Relaxed structures from a DFT study of the etch step (*Si)2(*SiH)SiF + F(g) → (*Si)2SiF2 + *SiH• (F• breaking the Si-Si dimer bond) on Si(100)-(2×1), with one H on each dimer atom

They can include metastable forms and reference structures, such as a clean host or a free molecule. Learned potentials proposed many of the starting structures, and made any amorphous part.

A slab (F2H23Si56), relaxed in r2SCAN+rVV10 with the first 32 atoms held:
81
Lattice="10.8715 0 0 0 10.8715 0 0 0 25" pbc="T T F"
H 0.806 0.806 6.005
H 6.239 0.804 6
H 1.912 1.912 6.005
H 7.35 1.914 6
H 3.524 3.524 6.005
H 8.957 3.522 6
H 4.63 4.63 6.005
H 10.068 4.632 6
H 0.804 6.239 6
H 6.242 6.242 6.005
H 7.348 7.348 6.005
H 1.914 7.35 6
H 3.522 8.957 6
H 8.959 8.959 6.005
H 4.632 10.068 6
H 10.066 10.066 6.005
Si 0 0 6.928
Si 5.436 0 6.928
Si 2.718 2.718 6.928
Si 8.154 2.718 6.928
Si 0 5.436 6.928
Si 5.436 5.436 6.928
Si 2.718 8.154 6.928
Si 8.154 8.154 6.928
Si 4.077 1.359 8.287
Si 9.513 1.359 8.287
Si 1.359 4.077 8.287
Si 6.795 4.077 8.287
Si 4.077 6.795 8.287
Si 9.513 6.795 8.287
Si 1.359 9.513 8.287
Si 6.795 9.513 8.287
Si 8.127 0.023 9.644
Si 5.455 2.692 9.64
Si 8.186 5.408 9.647
Si 2.692 5.459 9.645
Si 0.021 8.128 9.64
Si 5.412 8.174 9.645
Si 2.734 10.863 9.647
Si 10.856 2.741 9.65
Si 1.368 1.377 10.945
Si 4.069 4.068 10.912
Si 6.794 6.788 10.914
Si 9.509 9.507 10.91
Si 6.787 1.357 11.081
Si 9.532 4.08 11.095
Si 1.357 6.8 11.083
Si 4.075 9.519 11.071
Si 5.42 5.42 12.226
Si 8.149 8.147 12.231
Si 10.869 10.863 12.224
Si 2.734 2.739 12.281
Si 8.151 2.72 12.474
Si 0.016 5.45 12.515
Si 2.713 8.161 12.479
Si 5.427 10.863 12.489
Si 9.568 1.266 13.695
Si 6.725 4.159 13.713
Si 4.154 6.727 13.663
Si 9.429 6.878 13.736
Si 6.857 9.418 13.718
Si 1.279 9.594 13.727
Si 4.01 1.423 13.755
Si 1.456 4.029 13.783
Si 0.464 2.19 14.934
Si 5.907 7.621 14.946
Si 8.648 10.358 14.944
Si 2.19 0.511 14.961
Si 5.059 3.134 15.002
Si 7.634 5.947 14.95
Si 10.359 8.669 14.953
Si 3.112 4.436 15.477
H 0.027 2.546 16.311
H 5.577 2.626 16.307
H 8.009 5.554 16.34
F 3.156 5.793 16.334
H 5.532 8.034 16.327
H 10.737 8.29 16.346
H 8.266 10.755 16.33
H 2.552 0.125 16.355
F 2.553 3.453 16.645

A slab (F2H23Si56, net moment 1 μB), relaxed in r2SCAN+rVV10 with the first 32 atoms held:
81
Lattice="10.8715 0 0 0 10.8715 0 0 0 25" pbc="T T F"
H 0.806 0.806 6.005
H 6.239 0.804 6
H 1.912 1.912 6.005
H 7.35 1.914 6
H 3.524 3.524 6.005
H 8.957 3.522 6
H 4.63 4.63 6.005
H 10.068 4.632 6
H 0.804 6.239 6
H 6.242 6.242 6.005
H 7.348 7.348 6.005
H 1.914 7.35 6
H 3.522 8.957 6
H 8.959 8.959 6.005
H 4.632 10.068 6
H 10.066 10.066 6.005
Si 0 0 6.928
Si 5.436 0 6.928
Si 2.718 2.718 6.928
Si 8.154 2.718 6.928
Si 0 5.436 6.928
Si 5.436 5.436 6.928
Si 2.718 8.154 6.928
Si 8.154 8.154 6.928
Si 4.077 1.359 8.287
Si 9.513 1.359 8.287
Si 1.359 4.077 8.287
Si 6.795 4.077 8.287
Si 4.077 6.795 8.287
Si 9.513 6.795 8.287
Si 1.359 9.513 8.287
Si 6.795 9.513 8.287
Si 8.128 0.023 9.642
Si 5.455 2.692 9.64
Si 8.188 5.408 9.648
Si 2.692 5.458 9.643
Si 0.021 8.125 9.639
Si 5.414 8.172 9.642
Si 2.734 10.866 9.642
Si 10.854 2.741 9.651
Si 1.365 1.374 10.943
Si 4.063 4.063 10.913
Si 6.795 6.783 10.916
Si 9.507 9.503 10.909
Si 6.788 1.359 11.081
Si 9.533 4.08 11.101
Si 1.355 6.793 11.084
Si 4.076 9.526 11.059
Si 5.423 5.41 12.22
Si 8.15 8.143 12.232
Si 10.864 10.862 12.219
Si 2.73 2.731 12.283
Si 8.149 2.721 12.475
Si 0.021 5.444 12.526
Si 2.702 8.183 12.451
Si 5.434 10.857 12.479
Si 4.191 6.793 13.612
Si 9.565 1.261 13.695
Si 4.008 1.404 13.744
Si 6.716 4.157 13.72
Si 9.428 6.873 13.738
Si 6.866 9.424 13.721
Si 1.271 9.59 13.721
Si 1.449 4.002 13.802
Si 0.456 2.175 14.931
Si 7.628 5.948 14.95
Si 5.92 7.643 14.942
Si 10.357 8.665 14.95
Si 8.649 10.361 14.938
Si 2.188 0.498 14.954
Si 5.056 3.102 15
Si 3.088 4.356 15.507
F 3.198 5.776 16.243
H 2.552 0.111 16.347
H 0.025 2.524 16.313
H 5.582 2.59 16.3
H 7.999 5.56 16.342
H 5.514 8.033 16.322
H 10.739 8.292 16.343
H 8.27 10.757 16.327
F 2.539 3.452 16.727

A slab (F2H23Si56), relaxed in r2SCAN+rVV10 with the first 32 atoms held:
81
Lattice="10.8715 0 0 0 10.8715 0 0 0 25" pbc="T T F"
H 0.806 0.806 6.005
H 6.239 0.804 6
H 1.912 1.912 6.005
H 7.35 1.914 6
H 3.524 3.524 6.005
H 8.957 3.522 6
H 4.63 4.63 6.005
H 10.068 4.632 6
H 0.804 6.239 6
H 6.242 6.242 6.005
H 7.348 7.348 6.005
H 1.914 7.35 6
H 3.522 8.957 6
H 8.959 8.959 6.005
H 4.632 10.068 6
H 10.066 10.066 6.005
Si 0 0 6.928
Si 5.436 0 6.928
Si 2.718 2.718 6.928
Si 8.154 2.718 6.928
Si 0 5.436 6.928
Si 5.436 5.436 6.928
Si 2.718 8.154 6.928
Si 8.154 8.154 6.928
Si 4.077 1.359 8.287
Si 9.513 1.359 8.287
Si 1.359 4.077 8.287
Si 6.795 4.077 8.287
Si 4.077 6.795 8.287
Si 9.513 6.795 8.287
Si 1.359 9.513 8.287
Si 6.795 9.513 8.287
Si 8.131 0.026 9.644
Si 5.462 2.698 9.64
Si 10.852 2.742 9.645
Si 8.163 5.419 9.646
Si 2.694 5.462 9.645
Si 0.026 8.133 9.64
Si 2.746 10.839 9.647
Si 5.413 8.17 9.65
Si 1.367 1.359 10.914
Si 4.086 4.084 10.911
Si 6.777 6.786 10.944
Si 9.519 9.516 10.91
Si 6.797 1.368 11.081
Si 9.507 4.077 11.072
Si 1.353 6.796 11.083
Si 4.073 9.494 11.094
Si 0.007 0.005 12.231
Si 2.734 2.733 12.226
Si 8.163 8.156 12.223
Si 5.414 5.42 12.281
Si 5.435 0.002 12.473
Si 8.163 2.727 12.488
Si 10.865 5.44 12.479
Si 2.703 8.139 12.515
Si 9.608 1.299 13.718
Si 3.995 1.428 13.713
Si 1.431 4.001 13.665
Si 9.432 6.874 13.726
Si 6.888 9.457 13.694
Si 1.275 9.597 13.736
Si 6.73 4.144 13.754
Si 4.124 6.699 13.783
Si 2.207 0.52 14.949
Si 0.535 2.249 14.945
Si 5.963 7.69 14.933
Si 8.668 10.378 14.942
Si 5.019 3.095 15
Si 7.642 5.964 14.961
Si 10.357 8.666 14.952
Si 3.714 5.041 15.473
H 2.6 0.145 16.339
H 0.122 2.623 16.327
H 5.527 2.577 16.305
F 2.36 5 16.336
H 5.607 8.128 16.31
H 10.734 8.289 16.345
H 8.27 10.758 16.329
H 8.028 5.602 16.355
F 4.699 5.599 16.64

A slab (F2H23Si56, net moment 1 μB), relaxed in r2SCAN+rVV10 with the first 32 atoms held:
81
Lattice="10.8715 0 0 0 10.8715 0 0 0 25" pbc="T T F"
H 0.806 0.806 6.005
H 6.239 0.804 6
H 1.912 1.912 6.005
H 7.35 1.914 6
H 3.524 3.524 6.005
H 8.957 3.522 6
H 4.63 4.63 6.005
H 10.068 4.632 6
H 0.804 6.239 6
H 6.242 6.242 6.005
H 7.348 7.348 6.005
H 1.914 7.35 6
H 3.522 8.957 6
H 8.959 8.959 6.005
H 4.632 10.068 6
H 10.066 10.066 6.005
Si 0 0 6.928
Si 5.436 0 6.928
Si 2.718 2.718 6.928
Si 8.154 2.718 6.928
Si 0 5.436 6.928
Si 5.436 5.436 6.928
Si 2.718 8.154 6.928
Si 8.154 8.154 6.928
Si 4.077 1.359 8.287
Si 9.513 1.359 8.287
Si 1.359 4.077 8.287
Si 6.795 4.077 8.287
Si 4.077 6.795 8.287
Si 9.513 6.795 8.287
Si 1.359 9.513 8.287
Si 6.795 9.513 8.287
Si 8.131 0.026 9.642
Si 5.462 2.699 9.64
Si 10.853 2.74 9.643
Si 8.159 5.419 9.641
Si 2.696 5.462 9.643
Si 0.028 8.133 9.639
Si 2.745 10.837 9.648
Si 5.412 8.171 9.65
Si 1.37 1.359 10.916
Si 4.091 4.091 10.914
Si 6.779 6.788 10.943
Si 9.522 9.518 10.909
Si 6.794 1.365 11.081
Si 9.5 4.078 11.059
Si 1.36 6.799 11.083
Si 4.073 9.492 11.101
Si 0.01 0.003 12.232
Si 2.744 2.731 12.22
Si 8.163 8.162 12.219
Si 5.423 5.424 12.283
Si 5.433 0.004 12.475
Si 8.168 2.72 12.479
Si 10.842 5.452 12.451
Si 2.709 8.132 12.525
Si 1.36 3.963 13.612
Si 9.602 1.288 13.721
Si 3.997 1.437 13.72
Si 6.749 4.146 13.744
Si 9.435 6.883 13.721
Si 6.892 9.461 13.695
Si 1.28 9.598 13.738
Si 4.151 6.705 13.801
Si 2.206 0.525 14.95
Si 0.511 2.234 14.942
Si 5.979 7.698 14.931
Si 10.36 8.669 14.95
Si 8.664 10.377 14.938
Si 5.052 3.097 15
Si 7.656 5.965 14.954
Si 3.799 5.066 15.507
F 2.381 4.957 16.247
H 2.594 0.155 16.342
H 0.121 2.64 16.322
H 5.565 2.57 16.3
H 8.043 5.601 16.347
H 5.63 8.129 16.313
H 10.733 8.287 16.343
H 8.268 10.755 16.326
F 4.705 5.614 16.726

A slab (F2H23Si56, net moment 1 μB), relaxed in r2SCAN+rVV10 with the first 32 atoms held:
81
Lattice="10.8715 0 0 0 10.8715 0 0 0 25" pbc="T T F"
H 0.806 0.806 6.005
H 6.239 0.804 6
H 1.912 1.912 6.005
H 7.35 1.914 6
H 3.524 3.524 6.005
H 8.957 3.522 6
H 4.63 4.63 6.005
H 10.068 4.632 6
H 0.804 6.239 6
H 6.242 6.242 6.005
H 7.348 7.348 6.005
H 1.914 7.35 6
H 3.522 8.957 6
H 8.959 8.959 6.005
H 4.632 10.068 6
H 10.066 10.066 6.005
Si 0 0 6.928
Si 5.436 0 6.928
Si 2.718 2.718 6.928
Si 8.154 2.718 6.928
Si 0 5.436 6.928
Si 5.436 5.436 6.928
Si 2.718 8.154 6.928
Si 8.154 8.154 6.928
Si 4.077 1.359 8.287
Si 9.513 1.359 8.287
Si 1.359 4.077 8.287
Si 6.795 4.077 8.287
Si 4.077 6.795 8.287
Si 9.513 6.795 8.287
Si 1.359 9.513 8.287
Si 6.795 9.513 8.287
Si 8.129 0.024 9.644
Si 5.46 2.693 9.645
Si 10.863 2.736 9.641
Si 8.162 5.42 9.641
Si 2.693 5.46 9.647
Si 0.023 8.131 9.644
Si 5.417 8.162 9.641
Si 2.734 10.863 9.641
Si 1.378 1.38 10.948
Si 4.077 4.076 10.921
Si 6.774 6.776 10.948
Si 9.512 9.513 10.917
Si 9.518 4.083 11.045
Si 4.07 9.507 11.045
Si 6.794 1.359 11.088
Si 1.358 6.796 11.088
Si 0.004 0.003 12.232
Si 8.151 8.149 12.232
Si 2.753 2.742 12.284
Si 5.411 5.401 12.284
Si 8.186 2.73 12.452
Si 10.846 5.434 12.466
Si 2.719 8.179 12.465
Si 5.424 10.839 12.452
Si 9.589 1.288 13.712
Si 4.013 1.38 13.73
Si 1.39 4.001 13.73
Si 6.773 4.141 13.73
Si 4.152 6.763 13.73
Si 9.435 6.88 13.73
Si 6.865 9.435 13.712
Si 1.274 9.59 13.73
Si 10.343 8.681 14.949
Si 8.643 10.382 14.923
Si 2.203 0.499 14.958
Si 0.496 2.199 14.959
Si 5.322 2.83 14.964
Si 2.661 5.492 15.019
Si 7.654 5.95 14.959
Si 5.954 7.658 14.959
F 1.612 6.54 15.642
H 5.775 2.378 16.31
H 0.107 2.578 16.348
F 3.314 4.839 16.327
H 5.575 8.047 16.348
H 8.257 10.768 16.312
H 2.579 0.12 16.352
H 8.033 5.574 16.352
H 10.676 8.348 16.361

A slab (F2H23Si56, net moment 1 μB), relaxed in r2SCAN+rVV10 with the first 32 atoms held:
81
Lattice="10.8715 0 0 0 10.8715 0 0 0 25" pbc="T T F"
H 0.806 0.806 6.005
H 6.239 0.804 6
H 1.912 1.912 6.005
H 7.35 1.914 6
H 3.524 3.524 6.005
H 8.957 3.522 6
H 4.63 4.63 6.005
H 10.068 4.632 6
H 0.804 6.239 6
H 6.242 6.242 6.005
H 7.348 7.348 6.005
H 1.914 7.35 6
H 3.522 8.957 6
H 8.959 8.959 6.005
H 4.632 10.068 6
H 10.066 10.066 6.005
Si 0 0 6.928
Si 5.436 0 6.928
Si 2.718 2.718 6.928
Si 8.154 2.718 6.928
Si 0 5.436 6.928
Si 5.436 5.436 6.928
Si 2.718 8.154 6.928
Si 8.154 8.154 6.928
Si 4.077 1.359 8.287
Si 9.513 1.359 8.287
Si 1.359 4.077 8.287
Si 6.795 4.077 8.287
Si 4.077 6.795 8.287
Si 9.513 6.795 8.287
Si 1.359 9.513 8.287
Si 6.795 9.513 8.287
Si 8.13 0.024 9.645
Si 5.462 2.692 9.646
Si 10.867 2.735 9.642
Si 8.161 5.42 9.64
Si 2.694 5.46 9.648
Si 0.022 8.132 9.644
Si 5.418 8.159 9.642
Si 2.734 10.864 9.64
Si 4.079 4.075 10.921
Si 9.512 9.513 10.919
Si 1.382 1.379 10.954
Si 9.516 4.082 11.039
Si 6.774 6.772 10.954
Si 4.072 9.51 11.039
Si 6.795 1.358 11.09
Si 1.356 6.797 11.086
Si 0.004 0.005 12.235
Si 8.149 8.15 12.235
Si 2.759 2.744 12.291
Si 5.409 5.395 12.291
Si 8.187 2.735 12.45
Si 5.419 10.838 12.45
Si 10.839 5.436 12.458
Si 2.718 8.186 12.458
Si 9.587 1.291 13.714
Si 4.021 1.38 13.743
Si 1.38 4.003 13.719
Si 6.774 4.133 13.743
Si 4.151 6.774 13.719
Si 9.433 6.879 13.731
Si 6.862 9.438 13.714
Si 1.275 9.593 13.731
Si 10.347 8.679 14.95
Si 8.643 10.382 14.925
Si 2.205 0.5 14.964
Si 0.496 2.201 14.959
Si 5.555 2.599 14.979
Si 2.678 5.475 14.996
Si 7.654 5.949 14.964
Si 5.952 7.657 14.959
F 1.669 6.485 15.731
F 3.419 4.734 16.204
H 0.112 2.584 16.349
H 5.57 8.042 16.349
H 8.264 10.761 16.318
H 2.572 0.118 16.359
H 5.297 2.857 16.419
H 8.036 5.581 16.359
H 10.687 8.338 16.358

A slab (F2H23Si56, net moment 1 μB), relaxed in r2SCAN+rVV10 with the first 32 atoms held:
81
Lattice="10.8715 0 0 0 10.8715 0 0 0 25" pbc="T T F"
H 0.806 0.806 6.005
H 6.239 0.804 6
H 1.912 1.912 6.005
H 7.35 1.914 6
H 3.524 3.524 6.005
H 8.957 3.522 6
H 4.63 4.63 6.005
H 10.068 4.632 6
H 0.804 6.239 6
H 6.242 6.242 6.005
H 7.348 7.348 6.005
H 1.914 7.35 6
H 3.522 8.957 6
H 8.959 8.959 6.005
H 4.632 10.068 6
H 10.066 10.066 6.005
Si 0 0 6.928
Si 5.436 0 6.928
Si 2.718 2.718 6.928
Si 8.154 2.718 6.928
Si 0 5.436 6.928
Si 5.436 5.436 6.928
Si 2.718 8.154 6.928
Si 8.154 8.154 6.928
Si 4.077 1.359 8.287
Si 9.513 1.359 8.287
Si 1.359 4.077 8.287
Si 6.795 4.077 8.287
Si 4.077 6.795 8.287
Si 9.513 6.795 8.287
Si 1.359 9.513 8.287
Si 6.795 9.513 8.287
Si 8.131 0.023 9.644
Si 5.461 2.693 9.645
Si 10.864 2.736 9.641
Si 8.162 5.419 9.642
Si 2.693 5.461 9.646
Si 0.023 8.131 9.644
Si 5.417 8.161 9.641
Si 2.734 10.863 9.642
Si 4.077 4.077 10.919
Si 9.513 9.513 10.918
Si 1.378 1.379 10.95
Si 9.518 4.083 11.045
Si 6.775 6.776 10.95
Si 4.071 9.508 11.045
Si 6.796 1.358 11.087
Si 1.358 6.796 11.089
Si 0.005 0.002 12.234
Si 8.151 8.149 12.234
Si 2.753 2.744 12.283
Si 5.409 5.4 12.283
Si 8.188 2.726 12.451
Si 10.845 5.434 12.465
Si 2.72 8.18 12.465
Si 5.427 10.837 12.451
Si 9.59 1.288 13.715
Si 4.014 1.381 13.726
Si 1.388 4 13.729
Si 6.773 4.14 13.726
Si 4.154 6.765 13.729
Si 9.436 6.879 13.732
Si 6.866 9.435 13.715
Si 1.274 9.59 13.732
Si 8.645 10.38 14.926
Si 2.207 0.499 14.958
Si 0.498 2.198 14.961
Si 5.34 2.814 14.965
Si 2.659 5.494 15.015
Si 7.655 5.947 14.958
Si 5.955 7.656 14.961
Si 10.346 8.679 14.952
F 1.613 6.541 15.646
H 5.877 2.277 16.247
F 3.318 4.836 16.317
H 8.261 10.764 16.317
H 2.584 0.121 16.351
H 0.112 2.577 16.352
H 8.033 5.569 16.351
H 5.577 8.041 16.352
H 10.679 8.347 16.364
